Relaxed point defects in CdZnTeSe (R3m)

Each is one defect in a periodic cell, named by the atoms that it adds and removes. Nearby atoms may have rearranged, and its site needn't be the most stable one. Unless it was free, the lattice is the bulk crystal's, which may come from another functional.

One Se vacancy (Cd12Se11Te12Zn12, charge +2), relaxed in r2SCAN+rVV10:
47
Lattice="-8.6172 2.4876 -7.0251 -2.1543 -8.7065 -7.0251 -10.7715 1.2438 7.0251" pbc="T T T"
Zn -10.765 -3.669 -10.734
Te -12.903 -4.984 -9.911
Te -8.637 -4.985 -9.919
Cd -8.115 -4.684 -7.26
Cd -13.416 -4.696 -7.246
Cd -10.77 -1.216 -7.088
Cd -17.241 -4.992 -6.994
Cd -15.047 -1.221 -7.002
Cd -8.649 2.468 -7.016
Se -17.22 -2.478 -6.173
Se -15.093 -6.272 -6.099
Se -6.444 -6.26 -6.116
Se -12.889 -2.462 -6.092
Se -8.643 -2.45 -6.111
Se -10.792 1.232 -6.127
Zn -15.081 -6.171 -3.658
Zn -6.447 -6.172 -3.684
Zn -17.239 -2.487 -3.746
Zn -12.978 -2.507 -3.653
Zn -8.564 -2.496 -3.678
Zn -4.302 -2.486 -3.711
Zn -15.12 1.197 -3.654
Zn -10.822 1.216 -3.7
Zn -6.407 1.223 -3.707
Zn -10.752 -6.215 -3.033
Te -8.615 0.027 -2.886
Te -8.559 -7.502 -2.812
Te -15.117 -3.72 -2.802
Te -10.768 -3.668 -2.811
Te -6.437 -3.72 -2.793
Te -2.153 -3.709 -2.841
Te -17.243 -0.036 -2.795
Te -12.943 -0.015 -2.829
Te -4.287 -0.009 -2.844
Cd -8.625 -0.559 -0.22
Cd -12.974 -0.027 -0.052
Cd -4.282 -0.013 -0.065
Cd -15.049 -3.742 0.014
Cd -10.79 -3.726 0.032
Cd -17.227 0.033 0.018
Se -12.922 -4.999 0.89
Se -15.103 -1.258 0.889
Se -10.826 -1.228 0.926
Se -6.424 -1.219 0.933
Se -17.253 2.503 0.89
Zn -10.73 -1.274 3.368
Te -10.797 1.225 4.203

One Se vacancy (Cd12Se11Te12Zn12, charge -2), relaxed in r2SCAN+rVV10:
47
Lattice="-8.6172 2.4876 -7.0251 -2.1543 -8.7065 -7.0251 -10.7715 1.2438 7.0251" pbc="T T T"
Zn -10.799 -3.773 -10.66
Te -8.633 -5.008 -9.78
Te -12.88 -4.997 -9.559
Cd -17.273 -4.999 -7.215
Cd -4.336 -4.988 -7.016
Cd -6.591 -1.418 -7.024
Cd -15.081 -1.299 -7.024
Cd -10.701 -1.292 -6.963
Cd -9.124 -5.75 -6.894
Cd -12.39 -5.191 -6.402
Se -15.061 -6.11 -6.207
Se -8.685 -2.876 -6.233
Se -6.469 -6.228 -6.084
Se -17.278 -2.54 -6.147
Se -12.913 -2.5 -6.141
Se -10.712 1.249 -6.118
Zn -11.115 -5.923 -4.223
Zn -15.137 -6.205 -3.764
Zn -8.643 -2.541 -3.811
Zn -6.512 1.255 -3.75
Zn -17.282 -2.502 -3.686
Zn -4.306 -2.487 -3.676
Zn -12.919 -2.392 -3.708
Zn -15.078 1.33 -3.716
Zn -6.412 -6.313 -3.623
Zn -10.711 1.312 -3.648
Te -8.822 -7.316 -3.031
Te -8.607 -0.077 -2.867
Te -6.468 -3.76 -2.833
Te -15.084 -3.707 -2.828
Te -10.802 -3.673 -2.765
Te -2.124 -3.715 -2.815
Te -17.242 0.01 -2.835
Te -4.341 0.018 -2.812
Te -12.93 0.083 -2.795
Cd -12.873 -7.411 -0.017
Cd -4.29 -0.014 0.045
Cd -12.866 0.071 0.044
Cd -8.265 0.529 0.008
Cd -10.72 -3.552 0.064
Se -10.564 -1.006 0.835
Se -17.23 2.388 0.818
Se -12.896 -4.913 0.923
Se -6.452 -1.307 0.873
Se -15.064 -1.226 0.889
Zn -10.758 -1.181 3.273
Te -10.791 1.305 4.175

One Se vacancy (Cd12Se11Te12Zn12, charge -1, atomic moments summing to 0.5 μB), relaxed in r2SCAN+rVV10:
47
Lattice="-8.6172 2.4876 -7.0251 -2.1543 -8.7065 -7.0251 -10.7715 1.2438 7.0251" pbc="T T T"
Zn -10.795 -3.77 -10.669
Te -8.66 -5.019 -9.718
Te -12.895 -4.985 -9.605
Cd -17.218 -4.985 -7.143
Cd -4.389 -4.997 -7.017
Cd -6.57 -1.383 -7.031
Cd -15.087 -1.29 -6.999
Cd -10.725 -1.271 -6.973
Cd -9.183 -5.544 -6.825
Cd -12.345 -5.223 -6.533
Se -14.974 -6.135 -6.215
Se -8.681 -2.791 -6.178
Se -12.907 -2.55 -6.152
Se -6.571 -6.214 -6.1
Se -17.289 -2.528 -6.108
Se -10.692 1.27 -6.141
Zn -10.921 -6.046 -4.151
Zn -15.115 -6.207 -3.772
Zn -8.629 -2.52 -3.739
Zn -4.3 -2.484 -3.679
Zn -12.935 -2.414 -3.723
Zn -15.087 1.293 -3.734
Zn -10.716 1.317 -3.672
Zn -6.493 1.257 -3.73
Zn -6.427 -6.275 -3.64
Zn -17.288 -2.515 -3.637
Te -8.771 -7.363 -2.98
Te -15.087 -3.724 -2.823
Te -10.808 -3.716 -2.826
Te -6.459 -3.746 -2.806
Te -2.124 -3.718 -2.818
Te -17.255 0.009 -2.839
Te -8.608 -0.03 -2.816
Te -4.317 0.019 -2.822
Te -12.926 0.065 -2.829
Cd -12.838 -7.403 -0.058
Cd -10.75 -3.618 0.021
Cd -12.896 0.044 0.011
Cd -4.282 -0.007 0.033
Cd -8.397 0.509 0.058
Se -10.606 -1.061 0.806
Se -17.207 2.414 0.838
Se -12.931 -4.924 0.911
Se -6.482 -1.252 0.853
Se -15.076 -1.237 0.886
Zn -10.77 -1.2 3.251
Te -10.744 1.308 4.107

One Te vacancy (Cd12Se12Te11Zn12, charge +2), relaxed in r2SCAN+rVV10:
47
Lattice="-8.6172 2.4876 -7.0251 -2.1543 -8.7065 -7.0251 -10.7715 1.2438 7.0251" pbc="T T T"
Zn -11.262 -3.458 -10.918
Te -12.934 -5.031 -9.809
Cd -17.173 -5.002 -7.053
Cd -12.931 -4.925 -6.996
Cd -10.839 -1.267 -7.004
Cd -8.594 -4.961 -6.393
Se -15.056 -6.235 -6.152
Se -17.275 -2.512 -6.164
Se -10.805 1.226 -6.16
Se -6.39 -6.258 -6.133
Se -10.809 -6.239 -6.134
Se -12.979 -2.474 -6.11
Se -8.615 -2.405 -6.135
Zn -16.73 -2.199 -3.891
Zn -6.469 0.681 -3.892
Zn -10.825 1.225 -3.75
Zn -15.055 -6.244 -3.743
Zn -10.805 -6.231 -3.678
Zn -6.45 -6.241 -3.671
Zn -12.9 -2.485 -3.675
Zn -8.63 -2.462 -3.674
Zn -4.299 -2.479 -3.669
Zn -15.071 1.266 -3.679
Te -6.462 -3.731 -2.856
Te -8.631 -7.451 -2.831
Te -15.054 -3.783 -2.81
Te -10.766 -3.74 -2.827
Te -2.129 -3.709 -2.791
Te -17.266 0.046 -2.807
Te -12.941 -0.006 -2.822
Te -8.678 0.026 -2.794
Te -4.272 0.014 -2.789
Cd -6.492 -3.747 -0.066
Cd -15.049 -3.682 -0.013
Cd -10.763 -3.664 -0.023
Cd -17.176 0.003 -0.013
Cd -12.924 0.001 -0.032
Cd -8.579 -0.026 0.023
Cd -4.364 -0.045 0.021
Cd -0.054 -0.032 -0.012
Se -12.894 -4.993 0.851
Se -6.479 -1.294 0.912
Se -15.06 -1.232 0.918
Se -10.774 -1.213 0.873
Se -17.234 2.525 0.851
Zn -10.783 -1.212 3.283
Te -10.784 1.235 4.217

One Zn vacancy (Cd12Se12Te12Zn11, charge -1, atomic moments summing to 0.7 μB), relaxed in r2SCAN+rVV10:
47
Lattice="-8.6172 2.4876 -7.0251 -2.1543 -8.7065 -7.0251 -10.7715 1.2438 7.0251" pbc="T T T"
Zn -10.754 -3.722 -10.728
Te -12.947 -4.947 -9.858
Te -8.612 -4.981 -9.827
Cd -17.196 -4.978 -7.162
Cd -8.755 -5.056 -6.992
Cd -12.836 -5.04 -7.03
Cd -4.32 -5 -7.027
Cd -10.786 -1.269 -7.002
Cd -15.087 -1.25 -6.999
Cd -6.49 -1.246 -7.027
Se -15.084 -6.209 -6.143
Se -6.502 -6.213 -6.128
Se -17.257 -2.505 -6.132
Se -12.939 -2.519 -6.121
Se -8.63 -2.528 -6.122
Se -10.765 1.245 -6.143
Se -10.821 -6.252 -5.955
Zn -6.551 -6.265 -3.659
Zn -14.999 -6.221 -3.696
Zn -17.213 -2.481 -3.694
Zn -8.689 -2.548 -3.652
Zn -4.298 -2.487 -3.696
Zn -6.443 1.245 -3.707
Zn -10.739 1.261 -3.684
Zn -12.797 -2.513 -3.648
Zn -15.03 1.362 -3.645
Te -8.807 -7.36 -2.892
Te -10.774 -3.95 -2.891
Te -15.057 -3.724 -2.823
Te -6.462 -3.741 -2.807
Te -2.132 -3.709 -2.813
Te -17.21 0.01 -2.822
Te -12.909 0.002 -2.829
Te -8.603 -0.038 -2.833
Te -4.275 0.001 -2.814
Cd -10.753 -3.707 -0.137
Cd -12.904 0.009 -0.009
Cd -4.336 -0.002 0.022
Cd -8.625 0.105 -0.004
Se -12.909 -4.969 0.883
Se -15.087 -1.25 0.885
Se -10.761 -1.26 0.878
Se -6.493 -1.244 0.907
Se -17.218 2.494 0.88
Zn -10.727 -1.183 3.324
Te -10.666 1.299 4.167
Cd -10.76 1.247 6.971

One interstitial Se atom (Cd12Se13Te12Zn12, charge -2), relaxed in r2SCAN+rVV10:
49
Lattice="-8.6172 2.4876 -7.0251 -2.1543 -8.7065 -7.0251 -10.7715 1.2438 7.0251" pbc="T T T"
Zn -10.739 -3.737 -10.835
Te -8.655 -4.994 -9.859
Te -12.927 -4.866 -9.846
Cd -10.892 -1.175 -7.056
Cd -12.864 -4.96 -7.045
Cd -8.583 -4.953 -7.04
Cd -17.183 -4.937 -6.977
Cd -6.489 -1.284 -6.952
Cd -15.052 -1.225 -7.013
Cd -4.361 -4.975 -6.948
Se -6.497 -6.344 -6.218
Se -15.024 -6.241 -6.246
Se -8.741 -2.451 -6.215
Se -10.727 -6.19 -6.122
Se -17.208 -2.47 -6.07
Se -10.597 1.345 -5.955
Se -12.962 -2.662 -5.895
Zn -6.556 -6.305 -3.793
Zn -15.015 -6.098 -3.825
Zn -8.743 -2.524 -3.79
Zn -6.452 1.277 -3.805
Zn -10.769 -6.216 -3.68
Zn -17.258 -2.497 -3.634
Zn -10.629 1.331 -3.564
Zn -12.955 -2.501 -3.528
Zn -4.295 -2.479 -3.453
Zn -15.096 1.234 -3.526
Te -6.707 -3.87 -3.022
Te -1.925 -3.793 -3.032
Te -4.244 0.232 -3.033
Te -8.528 -0.052 -2.82
Te -12.857 0.036 -2.79
Te -8.655 -7.477 -2.749
Te -10.809 -3.753 -2.748
Te -15.115 -3.708 -2.728
Te -17.228 -0.033 -2.733
Se -4.376 -2.528 -1.027
Cd -12.908 -7.453 -0.104
Cd -10.716 -3.703 0.048
Cd -13.04 -0.065 0.006
Cd -4.308 -0.138 -0.034
Cd -8.572 0.051 -0.017
Se -12.909 -4.974 0.79
Se -10.762 -1.182 0.777
Se -17.226 2.505 0.793
Se -15.14 -1.276 1.02
Se -6.627 -1.183 1.132
Zn -10.637 -1.256 3.196
Te -10.781 1.234 4.115

One interstitial Se atom (Cd12Se13Te12Zn12, charge -1, atomic moments summing to 0.6 μB), loosely relaxed in r2SCAN+rVV10:
49
Lattice="-8.6172 2.4876 -7.0251 -2.1543 -8.7065 -7.0251 -10.7715 1.2438 7.0251" pbc="T T T"
Zn -10.733 -3.711 -10.784
Te -12.905 -4.88 -9.866
Te -8.675 -4.995 -9.778
Cd -11.069 -1.153 -7.249
Cd -12.851 -4.942 -7.057
Cd -17.176 -4.97 -6.995
Cd -4.374 -5.045 -6.904
Cd -8.546 -4.94 -6.931
Cd -6.55 -1.263 -6.919
Cd -15.109 -1.265 -6.742
Se -6.503 -6.436 -6.226
Se -14.998 -6.209 -6.191
Se -8.823 -2.414 -6.244
Se -10.729 -6.201 -6.111
Se -10.759 1.255 -6.084
Se -17.291 -2.528 -6.013
Se -12.944 -2.59 -5.918
Zn -6.51 -6.352 -3.813
Zn -14.883 -5.983 -3.769
Zn -8.769 -2.443 -3.838
Zn -6.427 1.302 -3.772
Zn -10.73 -6.182 -3.663
Zn -3.853 -2.223 -3.672
Zn -17.313 -2.521 -3.596
Zn -10.664 1.302 -3.641
Zn -12.949 -2.434 -3.522
Zn -15.021 1.218 -3.522
Te -1.778 -3.732 -3.013
Te -4.134 0.329 -3.019
Te -8.644 -7.511 -2.762
Te -7.072 -4.066 -2.774
Te -10.836 -3.714 -2.769
Te -8.521 -0.019 -2.848
Te -15.092 -3.623 -2.695
Te -17.136 -0.05 -2.709
Te -12.811 0.062 -2.718
Se -4.784 -2.778 -1.539
Cd -4.382 -0.303 -0.233
Cd -10.727 -3.699 0.022
Cd -8.541 0.037 -0.035
Cd -12.994 -0.051 0.101
Se -12.904 -4.989 0.837
Se -10.709 -1.19 0.825
Se -17.243 2.516 0.828
Se -15.167 -1.294 1.002
Se -6.549 -1.215 1.105
Zn -10.469 -1.184 3.249
Te -10.728 1.272 4.172
Cd -10.811 1.229 6.973

One interstitial Te atom (Cd12Se12Te13Zn12, charge -2), loosely relaxed in r2SCAN+rVV10:
49
Lattice="-8.6172 2.4876 -7.0251 -2.1543 -8.7065 -7.0251 -10.7715 1.2438 7.0251" pbc="T T T"
Zn -10.778 -3.651 -10.715
Te -12.985 -4.936 -9.866
Te -8.704 -5.025 -9.817
Cd -10.678 -0.926 -7.602
Cd -17.157 -4.999 -7.01
Cd -8.579 -4.928 -6.981
Cd -12.876 -4.7 -6.979
Cd -6.49 -1.298 -6.983
Cd -4.353 -5.031 -6.821
Se -8.845 -2.349 -6.469
Cd -14.875 -1.346 -6.45
Se -6.521 -6.377 -6.189
Se -14.984 -6.175 -6.11
Se -10.756 -6.167 -6.136
Se -10.705 1.293 -6.14
Se -17.165 -2.547 -6.003
Se -12.711 -2.595 -5.445
Zn -9.2 -2.401 -4.067
Zn -15.073 -6.291 -3.683
Zn -10.762 -6.163 -3.686
Zn -6.562 -6.152 -3.749
Zn -4.627 -2.634 -3.651
Zn -6.441 1.227 -3.749
Zn -10.762 1.305 -3.682
Zn -17.304 -2.557 -3.579
Zn -14.941 1.264 -3.602
Te -7.116 -3.651 -3.406
Te -1.768 -3.572 -3.431
Zn -13.109 -2.64 -3.145
Te -8.617 -0.019 -2.966
Te -4.328 -0.09 -2.913
Te -8.643 -7.465 -2.777
Te -17.058 -0.053 -2.785
Te -12.854 -0.012 -2.682
Te -15.276 -3.897 -2.593
Te -10.859 -3.784 -2.571
Te -4.513 -4.049 -1.483
Cd -8.399 0.119 -0.182
Cd -12.876 -7.442 -0.053
Cd -4.283 -0.146 -0.112
Cd -12.886 0.008 0.126
Cd -10.643 -3.688 0.195
Se -10.538 -1.108 0.692
Se -17.192 2.479 0.84
Se -12.869 -4.992 0.873
Se -15.089 -1.252 0.906
Se -6.437 -1.217 0.989
Zn -10.333 -1.191 3.108
Te -10.714 1.214 4.164

One interstitial Te atom (Cd12Se12Te13Zn12, charge -1, atomic moments summing to 0.6 μB), loosely relaxed in r2SCAN+rVV10:
49
Lattice="-8.6172 2.4876 -7.0251 -2.1543 -8.7065 -7.0251 -10.7715 1.2438 7.0251" pbc="T T T"
Zn -10.711 -3.697 -10.72
Te -12.922 -4.895 -9.862
Te -8.646 -5.009 -9.738
Cd -11.148 -1.156 -7.27
Cd -17.186 -5.018 -6.958
Cd -12.896 -4.84 -7.024
Cd -4.418 -5.069 -6.881
Cd -8.533 -4.908 -6.885
Cd -6.547 -1.338 -6.911
Se -6.515 -6.574 -6.354
Se -8.949 -2.325 -6.363
Cd -15.175 -1.287 -6.403
Se -14.997 -6.185 -6.113
Se -10.751 -6.146 -6.102
Se -10.707 1.219 -6.119
Se -17.352 -2.578 -5.953
Se -12.905 -2.584 -5.687
Te -6.809 -3.805 -4.082
Zn -6.517 -6.383 -3.907
Zn -8.908 -2.347 -3.883
Zn -4.067 -2.488 -3.821
Zn -15.005 -6.159 -3.679
Zn -10.741 -6.175 -3.668
Zn -10.677 1.333 -3.682
Zn -6.383 1.266 -3.706
Zn -17.267 -2.521 -3.521
Zn -14.975 1.299 -3.52
Zn -12.904 -2.522 -3.311
Te -1.797 -3.672 -3.06
Te -4.22 -0.009 -2.961
Te -8.54 0.022 -2.844
Te -12.797 0.057 -2.768
Te -8.606 -7.417 -2.728
Te -15.111 -3.752 -2.663
Te -17.09 -0.021 -2.718
Te -10.72 -3.748 -2.645
Te -5.07 -3.703 -1.655
Cd -4.312 -0.387 -0.193
Cd -12.826 0.043 0.015
Cd -8.474 0.108 -0.043
Cd -19.357 3.71 -0.023
Cd -10.778 -3.683 0.147
Se -14.987 -1.241 0.762
Se -10.613 -1.156 0.825
Se -12.934 -5.007 0.893
Se -17.214 2.45 0.887
Se -6.485 -1.19 1.086
Zn -10.446 -1.187 3.244
Te -10.71 1.259 4.199

Cd in place of one Se atom (Cd13Se11Te12Zn12, charge +4), relaxed in r2SCAN+rVV10:
48
Lattice="-8.6172 2.4876 -7.0251 -2.1543 -8.7065 -7.0251 -10.7715 1.2438 7.0251" pbc="T T T"
Zn -10.763 -3.573 -10.767
Te -8.499 -4.912 -9.955
Te -13.036 -4.898 -9.915
Cd -10.757 -6.208 -9.033
Cd -13.507 -4.668 -7.175
Cd -8.029 -4.636 -7.238
Cd -4.268 -4.968 -6.954
Cd -10.798 -1.211 -7.035
Cd -6.437 -1.208 -6.952
Cd -8.664 2.46 -7.017
Cd -17.239 -5.006 -6.929
Cd -15.043 -1.22 -6.923
Se -15.112 -6.301 -6.071
Se -6.434 -6.273 -6.097
Se -17.229 -2.483 -6.147
Se -12.888 -2.467 -6.051
Se -8.648 -2.435 -6.093
Se -10.784 1.233 -6.095
Zn -16.891 -2.292 -3.794
Zn -6.74 -6.007 -3.736
Zn -8.579 -2.822 -3.73
Zn -4.251 -2.462 -3.703
Zn -10.892 1.172 -3.708
Zn -6.31 1.162 -3.739
Zn -15.082 -6.177 -3.647
Zn -12.961 -2.506 -3.622
Zn -15.107 1.223 -3.618
Zn -10.802 -6.235 -3.01
Te -8.603 -0.129 -2.886
Te -2.142 -3.69 -2.78
Te -12.962 -0.026 -2.785
Te -4.256 -0.018 -2.778
Te -8.598 -7.496 -2.748
Te -15.062 -3.753 -2.738
Te -10.794 -3.699 -2.749
Te -6.38 -3.68 -2.718
Te -17.239 0.026 -2.736
Cd -8.641 -0.658 -0.146
Cd -12.993 -0.041 -0.026
Cd -4.289 -0.041 -0.011
Cd -10.804 -3.719 0.093
Se -12.929 -5.021 0.903
Se -15.107 -1.259 0.924
Se -17.274 2.51 0.906
Se -10.859 -1.231 0.962
Se -6.422 -1.219 0.978
Zn -10.738 -1.269 3.388
Te -10.829 1.21 4.226

Cd in place of one Se atom (Cd13Se11Te12Zn12, charge -2), relaxed in r2SCAN+rVV10:
48
Lattice="-8.6172 2.4876 -7.0251 -2.1543 -8.7065 -7.0251 -10.7715 1.2438 7.0251" pbc="T T T"
Zn -10.811 -3.83 -10.702
Te -8.467 -4.888 -10.058
Te -12.903 -4.998 -9.604
Cd -17.308 -4.928 -7.266
Cd -8.321 -4.792 -7.175
Cd -10.557 -6.134 -7.086
Cd -10.735 -1.246 -7.015
Cd -8.665 2.46 -7.024
Se -17.174 -2.456 -6.314
Se -15.276 -6.205 -6.164
Cd -12.876 -5.001 -6.191
Se -6.306 -6.194 -6.118
Se -12.941 -2.361 -6.126
Se -8.523 -2.352 -6.117
Se -10.789 1.24 -6.07
Zn -11.321 -6.545 -4.548
Zn -17.123 -2.424 -3.892
Zn -15.209 -6.25 -3.723
Zn -4.316 -2.493 -3.712
Zn -12.83 -2.443 -3.686
Zn -14.99 1.303 -3.69
Zn -6.566 1.258 -3.678
Zn -6.411 -6.313 -3.645
Zn -8.669 -2.398 -3.643
Zn -10.698 1.286 -3.61
Te -8.776 -7.36 -3.043
Te -10.76 -3.923 -3.043
Te -15.043 -3.726 -2.896
Te -6.48 -3.744 -2.925
Te -17.215 0.033 -2.902
Te -2.216 -3.814 -2.806
Te -12.888 0.02 -2.771
Te -4.405 -0.011 -2.81
Te -8.627 0.031 -2.583
Cd -10.766 -3.826 -0.243
Cd -6.407 -3.705 -0.159
Cd -14.971 -3.724 -0.076
Cd -17.175 0.091 -0.08
Cd -12.904 0.02 0.028
Cd -4.298 0.046 0.009
Se -12.886 -5.005 0.877
Se -10.878 -1.431 0.866
Se -6.356 -1.328 0.896
Se -15.084 -1.243 0.862
Cd -8.63 0.019 0.86
Se -17.239 2.537 0.877
Zn -10.872 -1.33 3.31
Te -10.935 1.155 4.214

Cd in place of one Se atom (Cd13Se11Te12Zn12, charge -4), relaxed in r2SCAN+rVV10:
48
Lattice="-8.6172 2.4876 -7.0251 -2.1543 -8.7065 -7.0251 -10.7715 1.2438 7.0251" pbc="T T T"
Zn -10.757 -3.828 -10.798
Te -12.964 -4.973 -9.902
Te -8.517 -4.918 -9.887
Cd -10.831 -6.258 -8.135
Cd -17.162 -4.902 -7.002
Cd -10.872 -1.397 -7.031
Cd -14.737 -1.043 -6.957
Cd -8.779 2.384 -7.032
Se -6.415 -6.199 -6.279
Cd -8.987 -5.175 -6.341
Se -8.574 -2.442 -6.273
Se -12.91 -2.817 -6.191
Se -17.052 -2.385 -6.23
Se -10.951 1.138 -6.212
Se -15.123 -6.259 -6.113
Cd -12.412 -5.505 -5.947
Zn -10.369 -5.994 -4.258
Zn -6.448 -6.223 -3.839
Zn -17.166 -2.461 -3.811
Zn -12.854 -2.525 -3.775
Zn -8.62 -2.462 -3.834
Zn -10.77 1.248 -3.78
Zn -15.074 1.327 -3.782
Zn -6.541 1.307 -3.771
Zn -15.105 -6.334 -3.677
Zn -4.366 -2.511 -3.738
Te -15.048 -3.771 -2.875
Te -2.224 -3.8 -2.855
Te -17.241 0.036 -2.883
Te -12.962 -0.021 -2.884
Te -8.639 -0.026 -2.875
Te -4.405 -0.018 -2.85
Te -8.567 -7.43 -2.768
Te -10.719 -3.706 -2.77
Te -6.498 -3.747 -2.848
Cd -14.999 -3.77 -0.055
Cd -17.218 0.084 -0.062
Cd -10.672 -3.718 0.021
Cd -12.926 -0.003 -0.03
Cd -4.487 -0.01 0
Se -12.855 -5.037 0.814
Se -15.11 -1.265 0.835
Se -6.743 -1.061 0.829
Se -17.243 2.573 0.816
Se -10.83 -1.273 0.913
Cd -8.829 0.705 1.086
Zn -10.877 -1.214 3.35
Te -10.764 1.245 4.265

Cd in place of one Se atom (Cd13Se11Te12Zn12, charge +1, atomic moments summing to 0.4 μB), relaxed in r2SCAN+rVV10:
48
Lattice="-8.6172 2.4876 -7.0251 -2.1543 -8.7065 -7.0251 -10.7715 1.2438 7.0251" pbc="T T T"
Cd -10.768 -6.219 -14.042
Zn -10.81 -3.71 -10.741
Te -8.657 -5.001 -9.917
Te -12.929 -4.982 -9.846
Cd -8.386 -4.86 -7.184
Cd -10.789 -1.223 -7.061
Cd -17.227 -4.999 -7.013
Cd -4.32 -4.977 -7.032
Cd -12.975 -4.827 -7.036
Cd -6.472 -1.261 -7.031
Se -15.055 -6.22 -6.154
Se -6.474 -6.258 -6.121
Se -17.273 -2.511 -6.147
Se -8.656 -2.499 -6.129
Se -12.95 -2.392 -6.114
Se -10.759 1.247 -6.135
Cd -10.788 -6.227 -6.006
Zn -15.101 -6.186 -3.722
Zn -6.444 -6.192 -3.678
Zn -17.242 -2.497 -3.71
Zn -12.98 -2.46 -3.693
Zn -8.585 -2.49 -3.687
Zn -4.3 -2.486 -3.7
Zn -15.088 1.182 -3.686
Zn -10.774 1.241 -3.699
Zn -6.457 1.199 -3.717
Zn -10.769 -6.213 -3.172
Te -8.583 -7.507 -2.832
Te -15.102 -3.732 -2.821
Te -10.792 -3.674 -2.827
Te -6.454 -3.728 -2.82
Te -2.153 -3.731 -2.838
Te -17.248 -0.025 -2.819
Te -12.914 0.006 -2.8
Te -8.622 -0.004 -2.834
Te -4.302 -0.002 -2.838
Cd -6.507 -3.757 -0.018
Cd -10.784 -3.703 0.018
Cd -8.5 -0.11 -0.028
Cd -12.936 -0.009 -0.004
Cd -4.297 -0.035 -0.036
Se -12.94 -4.972 0.871
Se -15.093 -1.254 0.89
Se -6.393 -1.314 0.917
Se -10.748 -1.209 0.874
Se -17.241 2.465 0.87
Zn -10.754 -1.28 3.307
Te -10.81 1.221 4.185

Cd in place of one Se atom (Cd13Se11Te12Zn12, charge -3, atomic moments summing to 0.5 μB), relaxed in r2SCAN+rVV10:
48
Lattice="-8.6172 2.4876 -7.0251 -2.1543 -8.7065 -7.0251 -10.7715 1.2438 7.0251" pbc="T T T"
Zn -10.772 -3.79 -10.843
Te -12.98 -4.953 -9.962
Te -8.587 -4.96 -9.913
Cd -10.893 -6.28 -8.283
Cd -4.361 -4.984 -7.063
Cd -6.496 -1.287 -7.066
Cd -17.106 -4.986 -6.995
Cd -10.809 -1.355 -7.037
Cd -14.947 -1.167 -7.011
Cd -8.659 2.462 -6.981
Se -6.588 -6.155 -6.271
Se -8.624 -2.625 -6.266
Se -10.863 1.187 -6.255
Cd -9.248 -5.337 -6.214
Se -12.933 -2.635 -6.181
Se -17.174 -2.456 -6.21
Se -14.945 -6.184 -6.126
Cd -12.252 -5.278 -6.017
Zn -10.767 -6.216 -3.945
Zn -6.506 -6.219 -3.835
Zn -17.211 -2.477 -3.785
Zn -12.875 -2.467 -3.751
Zn -8.638 -2.525 -3.83
Zn -15.036 1.282 -3.751
Zn -10.754 1.254 -3.825
Zn -6.512 1.265 -3.807
Zn -15.085 -6.273 -3.702
Zn -4.315 -2.493 -3.728
Te -2.174 -3.779 -2.863
Te -15.067 -3.737 -2.867
Te -6.473 -3.74 -2.866
Te -8.629 -0.059 -2.926
Te -17.229 0.011 -2.869
Te -4.358 0.001 -2.856
Te -8.608 -7.448 -2.764
Te -10.755 -3.73 -2.767
Te -12.909 0.008 -2.829
Cd -10.708 -3.612 0.028
Cd -12.85 0.044 0.019
Cd -4.418 0.022 -0.005
Se -12.912 -4.939 0.775
Se -15.058 -1.231 0.846
Se -6.594 -1.175 0.844
Se -17.2 2.475 0.784
Se -10.668 -1.141 0.893
Cd -8.536 0.744 1.01
Zn -10.815 -1.222 3.317
Te -10.774 1.24 4.282

Cd in place of one Te atom (Cd13Se12Te11Zn12, charge +4), relaxed in r2SCAN+rVV10:
48
Lattice="-8.6172 2.4876 -7.0251 -2.1543 -8.7065 -7.0251 -10.7715 1.2438 7.0251" pbc="T T T"
Zn -11.352 -3.424 -10.865
Te -12.949 -5.059 -9.784
Cd -17.004 -5.057 -7.16
Cd -4.459 -4.796 -7.064
Cd -6.386 -1.46 -7.063
Cd -12.902 -4.94 -6.987
Cd -10.844 -1.304 -6.965
Cd -8.586 -4.959 -6.36
Se -6.382 -6.257 -6.082
Se -15.007 -6.246 -6.093
Se -10.794 -6.232 -6.118
Se -17.217 -2.472 -6.142
Se -12.973 -2.514 -6.057
Se -8.613 -2.4 -6.087
Se -10.877 1.184 -6.111
Cd -19.363 -3.712 -5.362
Zn -16.629 -2.138 -3.823
Zn -6.487 0.589 -3.839
Zn -15.093 -6.266 -3.697
Zn -10.828 -6.247 -3.681
Zn -10.835 1.203 -3.712
Zn -6.442 -6.258 -3.626
Zn -12.897 -2.467 -3.632
Zn -8.636 -2.453 -3.634
Zn -4.317 -2.489 -3.576
Zn -15.047 1.254 -3.624
Te -8.649 -7.45 -2.858
Te -10.772 -3.761 -2.856
Te -15.026 -3.802 -2.779
Te -6.486 -3.747 -2.838
Te -12.945 -0.014 -2.786
Te -8.702 0.017 -2.756
Te -17.269 0.083 -2.777
Te -2.139 -3.715 -2.743
Te -4.286 0.008 -2.739
Cd -6.243 -3.602 -0.109
Cd -10.741 -3.487 -0.133
Cd -0.211 -0.129 -0.089
Cd -12.893 0.023 -0.028
Cd -8.575 0.004 0.037
Cd -4.398 -0.027 0.064
Se -12.918 -4.978 0.865
Se -10.762 -1.162 0.928
Se -17.227 2.501 0.867
Se -6.509 -1.268 0.974
Se -15.001 -1.196 1.007
Zn -10.818 -1.23 3.324
Te -10.796 1.229 4.201
